Relaxed structures: Cmcm Y3Ge4(001) on P-4m2 InGaP2(100) [zincblende (110)]

4 cells of Y3Ge4(001) on 4 of InGaP2(100), with [1-10] along [001]; the film is strained by +4.9% and +0.3% in the plane and −1.8% along its normal. The learned potential PET-MAD placed the film on the substrate, for up to three pairs of terminations. DFT then relaxed up to 6 Å on each side of the interface, with the rest of the substrate held and the rest of the film rigid, and the same atoms of each slab alone.

The interface (24 Ga, 32 Ge, 24 In, 48 P and 24 Y atoms), relaxed in r2SCAN+rVV10:
152
Lattice="0 5.7092 0 -15.9386 0 0 0 0 50.4" pbc="T T F"
P -11.959 1.449 6.77
P -7.974 1.449 6.77
P -3.989 1.449 6.77
P -0.005 1.449 6.77
Ga -13.95 2.497 7.464
Ga -9.965 2.497 7.464
Ga -5.981 2.497 7.464
Ga -1.996 2.497 7.464
In -15.937 0.016 8.907
In -11.952 0.016 8.907
In -7.968 0.016 8.907
In -3.983 0.016 8.907
P -13.946 4.179 9.081
P -9.962 4.179 9.081
P -5.977 4.179 9.081
P -1.992 4.179 9.081
P -15.937 1.523 10.991
P -11.952 1.523 10.991
P -7.968 1.523 10.991
P -3.983 1.523 10.991
Ga -13.944 2.837 11.055
Ga -9.959 2.837 11.055
Ga -5.975 2.837 11.055
Ga -1.99 2.837 11.055
In -11.954 0 13.013
In -7.969 0 13.013
In -3.985 0 13.013
In 0 0 13.013
P -13.946 4.161 13.013
P -9.962 4.161 13.013
P -5.977 4.161 13.013
P -1.992 4.161 13.013
P -11.954 1.548 15.006
P -7.969 1.548 15.006
P -3.985 1.548 15.006
P 0 1.548 15.006
Ga -13.946 2.855 15.006
Ga -9.962 2.855 15.006
Ga -5.977 2.855 15.006
Ga -1.992 2.855 15.006
In -11.954 0 16.998
In -7.969 0 16.998
In -3.985 0 16.998
In 0 0 16.998
P -13.946 4.161 16.998
P -9.962 4.161 16.998
P -5.977 4.161 16.998
P -1.992 4.161 16.998
P -11.954 1.548 18.99
P -7.969 1.548 18.99
P -3.985 1.548 18.99
P 0 1.548 18.99
Ga -13.946 2.855 18.99
Ga -9.962 2.855 18.99
Ga -5.977 2.855 18.99
Ga -1.992 2.855 18.99
In -11.954 0 20.983
In -7.969 0 20.983
In -3.985 0 20.983
In 0 0 20.983
P -13.946 4.161 20.983
P -9.962 4.161 20.983
P -5.977 4.161 20.983
P -1.992 4.161 20.983
P -11.954 1.548 22.975
P -7.969 1.548 22.975
P -3.985 1.548 22.975
P 0 1.548 22.975
Ga -13.946 2.855 22.975
Ga -9.962 2.855 22.975
Ga -5.977 2.855 22.975
Ga -1.992 2.855 22.975
P -9.962 4.148 24.923
P -13.969 4.208 24.937
P -5.953 4.17 24.907
In -11.958 0.001 24.989
In -3.945 0.02 24.993
In -0.031 0.074 25.035
P -1.975 4.175 24.994
In -7.957 5.683 24.972
Ga -9.924 2.732 26.803
Ga -5.924 2.783 26.803
Ga -13.939 2.94 26.921
P -7.932 1.446 27.025
P -3.94 1.535 26.999
P -11.978 1.551 27.005
P -0.036 1.722 27.01
Ga -2.071 3.027 27.094
P -10.019 3.975 28.74
P -5.904 3.893 28.801
P -13.969 4.204 28.925
In -7.923 5.364 28.9
In -15.832 0.275 29.033
In -11.852 5.704 29
P -2.084 4.49 29.15
In -4.366 0.192 29.185
Y -5.848 2.359 31.171
Y -2.163 0.746 31.317
Ge -3.099 3.553 31.347
Ge -15.27 1.965 31.394
Y -10.007 3.735 31.384
Ge -11.242 0.818 31.543
Y -13.994 4.933 31.467
Ge -7.159 5.275 31.576
Ge -7.809 3.522 33.318
Ge -15.888 0.504 33.403
Ge -11.834 4.845 33.42
Y -4.907 4.987 33.386
Y -8.96 0.796 33.53
Ge -3.883 1.998 33.469
Y -12.995 2.104 33.494
Y -1.012 3.482 33.45
Ge -11.246 0.725 35.437
Ge -15.245 2.075 35.401
Ge -3.24 3.537 35.397
Ge -7.217 5.005 35.406
Y -2.141 0.703 35.565
Y -6.064 2.172 35.562
Y -10.046 3.64 35.59
Y -14.072 5 35.576
Ge -8.76 1.172 36.932
Ge -12.744 2.599 36.932
Ge -0.79 4.027 36.932
Ge -4.775 5.454 36.932
Y -11.413 0.195 38.307
Y -15.398 1.623 38.307
Y -3.444 3.05 38.307
Y -7.428 4.477 38.307
Ge -2.297 0.238 38.453
Ge -6.282 1.665 38.453
Ge -10.267 3.092 38.453
Ge -14.251 4.52 38.453
Y -4.567 0.222 40.355
Y -8.551 1.649 40.355
Y -12.536 3.077 40.355
Y -0.582 4.504 40.355
Ge -13.598 0.382 40.477
Ge -1.644 1.809 40.477
Ge -5.629 3.237 40.477
Ge -9.614 4.664 40.477
Ge -2.285 0.212 42.367
Ge -6.269 1.64 42.367
Ge -10.254 3.067 42.367
Ge -14.239 4.494 42.367
Y -11.413 0.24 42.556
Y -15.398 1.667 42.556
Y -3.444 3.095 42.556
Y -7.428 4.522 42.556
Ge -4.498 0.325 43.659
Ge -8.483 1.753 43.659
Ge -12.467 3.18 43.659
Ge -0.513 4.607 43.659

The strained slab of Cmcm Y3Ge4(001) alone (32 Ge and 24 Y atoms), relaxed in r2SCAN+rVV10:
56
Lattice="0 5.7092 0 -15.9386 0 0 0 0 25.6" pbc="T T F"
Ge -11.253 0.619 6.671
Y -2.044 0.783 6.72
Ge -15.237 2.047 6.671
Y -6.028 2.21 6.72
Ge -3.283 3.474 6.671
Y -10.013 3.638 6.72
Ge -7.268 4.901 6.671
Y -13.998 5.065 6.72
Ge -15.811 0.577 8.675
Y -8.961 0.683 8.718
Ge -3.857 2.005 8.675
Y -12.945 2.111 8.718
Ge -7.841 3.432 8.675
Y -0.992 3.538 8.718
Ge -11.826 4.859 8.675
Y -4.976 4.965 8.718
Ge -11.192 0.716 10.705
Ge -15.176 2.143 10.705
Ge -3.222 3.571 10.705
Ge -7.207 4.998 10.705
Y -2.074 0.757 10.838
Y -6.059 2.184 10.838
Y -10.043 3.612 10.838
Y -14.028 5.039 10.838
Ge -8.726 1.193 12.199
Ge -12.71 2.62 12.199
Ge -0.756 4.048 12.199
Ge -4.741 5.475 12.199
Y -11.379 0.216 13.574
Y -15.364 1.643 13.574
Y -3.41 3.071 13.574
Y -7.394 4.498 13.574
Ge -2.263 0.259 13.72
Ge -6.248 1.686 13.72
Ge -10.233 3.113 13.72
Ge -14.217 4.541 13.72
Y -4.533 0.243 15.622
Y -8.517 1.67 15.622
Y -12.502 3.098 15.622
Y -0.548 4.525 15.622
Ge -13.565 0.403 15.744
Ge -1.611 1.83 15.744
Ge -5.595 3.257 15.744
Ge -9.58 4.685 15.744
Ge -2.251 0.233 17.634
Ge -6.236 1.66 17.634
Ge -10.22 3.088 17.634
Ge -14.205 4.515 17.634
Y -11.379 0.261 17.822
Y -15.364 1.688 17.822
Y -3.41 3.115 17.822
Y -7.394 4.543 17.822
Ge -4.464 0.346 18.926
Ge -8.449 1.774 18.926
Ge -12.433 3.201 18.926
Ge -0.479 4.628 18.926

The interface (24 Ga, 32 Ge, 24 In, 48 P and 24 Y atoms), relaxed in r2SCAN+rVV10:
152
Lattice="0 5.7092 0 -15.9386 0 0 0 0 50.4" pbc="T T F"
P -13.952 3.951 6.896
P -9.967 3.951 6.896
P -5.983 3.951 6.896
P -1.998 3.951 6.896
In -11.96 5.305 7.463
In -7.976 5.305 7.463
In -3.991 5.305 7.463
In -0.006 5.305 7.463
P -11.953 1.534 9.036
P -7.969 1.534 9.036
P -3.984 1.534 9.036
P 0.001 1.534 9.036
Ga -13.944 2.845 9.006
Ga -9.96 2.845 9.006
Ga -5.975 2.845 9.006
Ga -1.99 2.845 9.006
P -13.947 4.134 11.036
P -9.962 4.134 11.036
P -5.978 4.134 11.036
P -1.993 4.134 11.036
In -11.953 5.697 11.068
In -7.968 5.697 11.068
In -3.984 5.697 11.068
In 0.001 5.697 11.068
P -11.954 1.548 13.037
P -7.969 1.548 13.037
P -3.985 1.548 13.037
P 0 1.548 13.037
Ga -13.946 2.855 13.037
Ga -9.962 2.855 13.037
Ga -5.977 2.855 13.037
Ga -1.992 2.855 13.037
In -11.954 0 15.029
In -7.969 0 15.029
In -3.985 0 15.029
In 0 0 15.029
P -13.946 4.161 15.029
P -9.962 4.161 15.029
P -5.977 4.161 15.029
P -1.992 4.161 15.029
P -11.954 1.548 17.022
P -7.969 1.548 17.022
P -3.985 1.548 17.022
P 0 1.548 17.022
Ga -13.946 2.855 17.022
Ga -9.962 2.855 17.022
Ga -5.977 2.855 17.022
Ga -1.992 2.855 17.022
In -11.954 0 19.014
In -7.969 0 19.014
In -3.985 0 19.014
In 0 0 19.014
P -13.946 4.161 19.014
P -9.962 4.161 19.014
P -5.977 4.161 19.014
P -1.992 4.161 19.014
P -11.954 1.548 21.006
P -7.969 1.548 21.006
P -3.985 1.548 21.006
P 0 1.548 21.006
Ga -13.946 2.855 21.006
Ga -9.962 2.855 21.006
Ga -5.977 2.855 21.006
Ga -1.992 2.855 21.006
In -11.954 0 22.998
In -7.969 0 22.998
In -3.985 0 22.998
In 0 0 22.998
P -13.946 4.161 22.998
P -9.962 4.161 22.998
P -5.977 4.161 22.998
P -1.992 4.161 22.998
P -7.967 1.535 24.967
P -3.958 1.549 25.016
P -0.003 1.544 25.038
P -11.98 1.566 24.971
Ga -9.979 2.826 24.982
Ga -5.957 2.809 24.959
Ga -13.981 2.882 25.016
Ga -1.96 2.889 25
In -7.977 5.538 26.824
In -11.949 5.691 26.92
P -9.997 4.095 26.992
P -5.955 4.064 26.978
P -13.996 4.249 26.994
P -1.975 4.187 26.981
In -4.001 5.647 26.965
In -0.045 0.138 27.163
Ga -6.008 2.487 28.743
P -8.002 1.333 28.781
P -11.959 1.5 28.909
Ga -9.886 2.747 28.975
Ga -13.786 3.079 29.033
P -3.928 1.407 29.117
Ga -2.13 3.119 29.132
P -0.026 1.782 29.166
Y -3.595 5.027 31.052
Ge -0.993 0.683 31.246
Ge -4.996 2.226 31.272
Y -0.071 3.577 31.265
Ge -13.199 4.769 31.252
Y -7.997 0.613 31.352
Y -11.94 2.057 31.439
Ge -9.209 3.536 31.352
Ge -5.653 0.442 33.071
Y -14.867 0.562 33.337
Ge -9.743 1.882 33.287
Y -2.778 2.01 33.313
Ge -13.813 3.308 33.299
Y -6.871 3.464 33.27
Ge -1.808 4.723 33.372
Y -10.905 4.865 33.372
Ge -5.124 2.018 35.185
Ge -1.135 0.576 35.28
Ge -9.103 3.473 35.277
Ge -13.145 4.86 35.272
Y -7.912 0.663 35.401
Y -11.961 2.065 35.43
Y -0.042 3.465 35.432
Y -3.986 4.898 35.404
Ge -14.621 1.069 36.773
Ge -2.667 2.497 36.773
Ge -6.652 3.924 36.773
Ge -10.636 5.351 36.773
Y -1.336 0.092 38.149
Y -5.32 1.52 38.149
Y -9.305 2.947 38.149
Y -13.29 4.374 38.149
Ge -8.159 0.135 38.294
Ge -12.143 1.562 38.294
Ge -0.189 2.99 38.294
Ge -4.174 4.417 38.294
Y -10.428 0.119 40.196
Y -14.413 1.546 40.196
Y -2.459 2.974 40.196
Y -6.443 4.401 40.196
Ge -3.521 0.279 40.318
Ge -7.506 1.706 40.318
Ge -11.49 3.134 40.318
Ge -15.475 4.561 40.318
Ge -8.146 0.109 42.208
Ge -12.131 1.537 42.208
Ge -0.177 2.964 42.208
Ge -4.162 4.391 42.208
Y -1.336 0.137 42.397
Y -5.32 1.564 42.397
Y -9.305 2.992 42.397
Y -13.29 4.419 42.397
Ge -10.359 0.222 43.501
Ge -14.344 1.65 43.501
Ge -2.39 3.077 43.501
Ge -6.375 4.504 43.501

The interface (24 Ga, 32 Ge, 24 In, 48 P and 24 Y atoms), relaxed in r2SCAN+rVV10:
152
Lattice="0 5.7092 0 -15.9386 0 0 0 0 50.4" pbc="T T F"
P -11.959 1.449 6.91
P -7.974 1.449 6.91
P -3.989 1.449 6.91
P -0.005 1.449 6.91
Ga -13.95 2.497 7.605
Ga -9.965 2.497 7.605
Ga -5.981 2.497 7.605
Ga -1.996 2.497 7.605
In -15.937 0.016 9.047
In -11.952 0.016 9.047
In -7.968 0.016 9.047
In -3.983 0.016 9.047
P -13.946 4.179 9.222
P -9.962 4.179 9.222
P -5.977 4.179 9.222
P -1.992 4.179 9.222
P -15.937 1.523 11.131
P -11.952 1.523 11.131
P -7.968 1.523 11.131
P -3.983 1.523 11.131
Ga -13.944 2.837 11.196
Ga -9.959 2.837 11.196
Ga -5.975 2.837 11.196
Ga -1.99 2.837 11.196
In -11.954 0 13.154
In -7.969 0 13.154
In -3.985 0 13.154
In 0 0 13.154
P -13.946 4.161 13.154
P -9.962 4.161 13.154
P -5.977 4.161 13.154
P -1.992 4.161 13.154
P -11.954 1.548 15.146
P -7.969 1.548 15.146
P -3.985 1.548 15.146
P 0 1.548 15.146
Ga -13.946 2.855 15.146
Ga -9.962 2.855 15.146
Ga -5.977 2.855 15.146
Ga -1.992 2.855 15.146
In -11.954 0 17.139
In -7.969 0 17.139
In -3.985 0 17.139
In 0 0 17.139
P -13.946 4.161 17.139
P -9.962 4.161 17.139
P -5.977 4.161 17.139
P -1.992 4.161 17.139
P -11.954 1.548 19.131
P -7.969 1.548 19.131
P -3.985 1.548 19.131
P 0 1.548 19.131
Ga -13.946 2.855 19.131
Ga -9.962 2.855 19.131
Ga -5.977 2.855 19.131
Ga -1.992 2.855 19.131
In -11.954 0 21.123
In -7.969 0 21.123
In -3.985 0 21.123
In 0 0 21.123
P -13.946 4.161 21.123
P -9.962 4.161 21.123
P -5.977 4.161 21.123
P -1.992 4.161 21.123
P -11.954 1.548 23.116
P -7.969 1.548 23.116
P -3.985 1.548 23.116
P 0 1.548 23.116
Ga -13.946 2.855 23.116
Ga -9.962 2.855 23.116
Ga -5.977 2.855 23.116
Ga -1.992 2.855 23.116
In -15.915 0.038 25.145
In -11.966 0.01 25.127
P -13.949 4.166 25.13
P -9.975 4.162 25.085
P -5.989 4.152 25.072
P -1.968 4.178 25.085
In -7.986 5.699 25.112
In -3.983 5.692 25.112
Ga -6.011 2.789 27.001
P -11.956 1.539 27.131
P -8.018 1.509 27.132
P -3.975 1.559 27.088
Ga -10.003 2.856 27.058
Ga -1.982 2.877 27.057
P -15.887 1.614 27.153
Ga -13.874 2.92 27.161
P -5.994 4.033 28.943
P -2.016 4.114 29.045
In -8.021 5.527 29.022
In -4.064 5.685 29.035
In -0.109 0.062 29.125
P -10.033 3.967 29.117
P -13.775 4.351 29.205
In -11.699 0.235 29.325
Ge -13.077 3.065 31.103
Ge -0.68 1.61 31.398
Ge -4.72 0.495 31.539
Y -10.133 2.319 31.45
Y -5.793 3.3 31.589
Y -13.967 0.327 31.683
Y -1.997 4.677 31.704
Ge -8.569 5.435 31.661
Ge -2.968 2.007 32.52
Ge -15.195 3.367 32.55
Ge -11.218 5.542 32.93
Ge -7.532 1.452 33.347
Y -12.653 3.01 34.186
Y -8.64 4.424 34.323
Y -4.637 0.143 34.361
Y -0.656 1.49 34.396
Ge -9.893 1.636 34.468
Ge -5.775 3.08 34.529
Ge -13.735 0.166 34.564
Ge -1.848 4.417 34.607
Y -11.491 0.123 36.473
Ge -2.459 0.248 36.472
Y -7.507 1.55 36.473
Ge -14.414 1.675 36.472
Y -3.522 2.978 36.473
Ge -10.429 3.102 36.472
Y -15.476 4.405 36.473
Ge -6.444 4.529 36.472
Ge -13.764 0.154 38.444
Ge -9.78 1.581 38.444
Ge -5.795 3.008 38.444
Ge -1.81 4.436 38.444
Y -4.648 0.113 38.59
Y -0.663 1.54 38.59
Y -12.617 2.968 38.59
Y -8.633 4.395 38.59
Ge -7.29 1.06 39.979
Ge -3.306 2.487 39.979
Ge -15.26 3.915 39.979
Ge -11.275 5.342 39.979
Y -13.917 0.572 41.359
Y -9.932 1.999 41.359
Y -5.948 3.426 41.359
Y -1.963 4.854 41.359
Ge -4.798 0.536 41.479
Ge -0.814 1.963 41.479
Ge -12.768 3.39 41.479
Ge -8.783 4.818 41.479
Y -7.046 0.495 43.402
Y -3.061 1.922 43.402
Y -15.015 3.349 43.402
Y -11.031 4.777 43.402
Ge -0.257 0.564 43.518
Ge -12.211 1.991 43.518
Ge -8.226 3.418 43.518
Ge -4.242 4.846 43.518

The strained slab of Cmcm Y3Ge4(001) alone (32 Ge and 24 Y atoms), relaxed in r2SCAN+rVV10:
56
Lattice="0 5.7092 0 -15.9386 0 0 0 0 25.6" pbc="T T F"
Ge -4.702 0.277 6.686
Ge -0.718 1.71 6.687
Ge -12.673 3.135 6.688
Ge -8.687 4.559 6.686
Y -13.869 0.408 7.143
Y -9.884 1.835 7.144
Y -5.898 3.26 7.144
Y -1.916 4.689 7.143
Ge -7.079 0.56 7.818
Ge -3.094 1.989 7.821
Ge -15.049 3.42 7.827
Ge -11.063 4.844 7.82
Y -4.633 0.08 9.755
Y -0.648 1.507 9.755
Y -12.602 2.935 9.755
Y -8.617 4.362 9.756
Ge -13.76 0.151 9.992
Ge -9.775 1.579 9.993
Ge -5.791 3.006 9.993
Ge -1.806 4.433 9.992
Y -11.484 0.126 11.875
Ge -2.452 0.25 11.874
Y -7.499 1.553 11.875
Ge -14.406 1.678 11.874
Y -3.514 2.98 11.875
Ge -10.421 3.105 11.874
Y -15.468 4.408 11.875
Ge -6.437 4.532 11.874
Ge -13.757 0.157 13.846
Ge -9.772 1.584 13.846
Ge -5.787 3.011 13.846
Ge -1.803 4.438 13.846
Y -4.64 0.116 13.992
Y -0.656 1.543 13.992
Y -12.61 2.97 13.992
Y -8.625 4.398 13.992
Ge -7.283 1.063 15.381
Ge -3.298 2.49 15.381
Ge -15.252 3.918 15.381
Ge -11.267 5.345 15.381
Y -13.91 0.574 16.761
Y -9.925 2.002 16.761
Y -5.94 3.429 16.761
Y -1.956 4.856 16.761
Ge -4.791 0.539 16.881
Ge -0.806 1.966 16.881
Ge -12.76 3.393 16.881
Ge -8.775 4.821 16.881
Y -7.038 0.498 18.805
Y -3.054 1.925 18.805
Y -15.008 3.352 18.805
Y -11.023 4.779 18.805
Ge -0.25 0.567 18.92
Ge -12.204 1.994 18.92
Ge -8.219 3.421 18.92
Ge -4.234 4.848 18.92
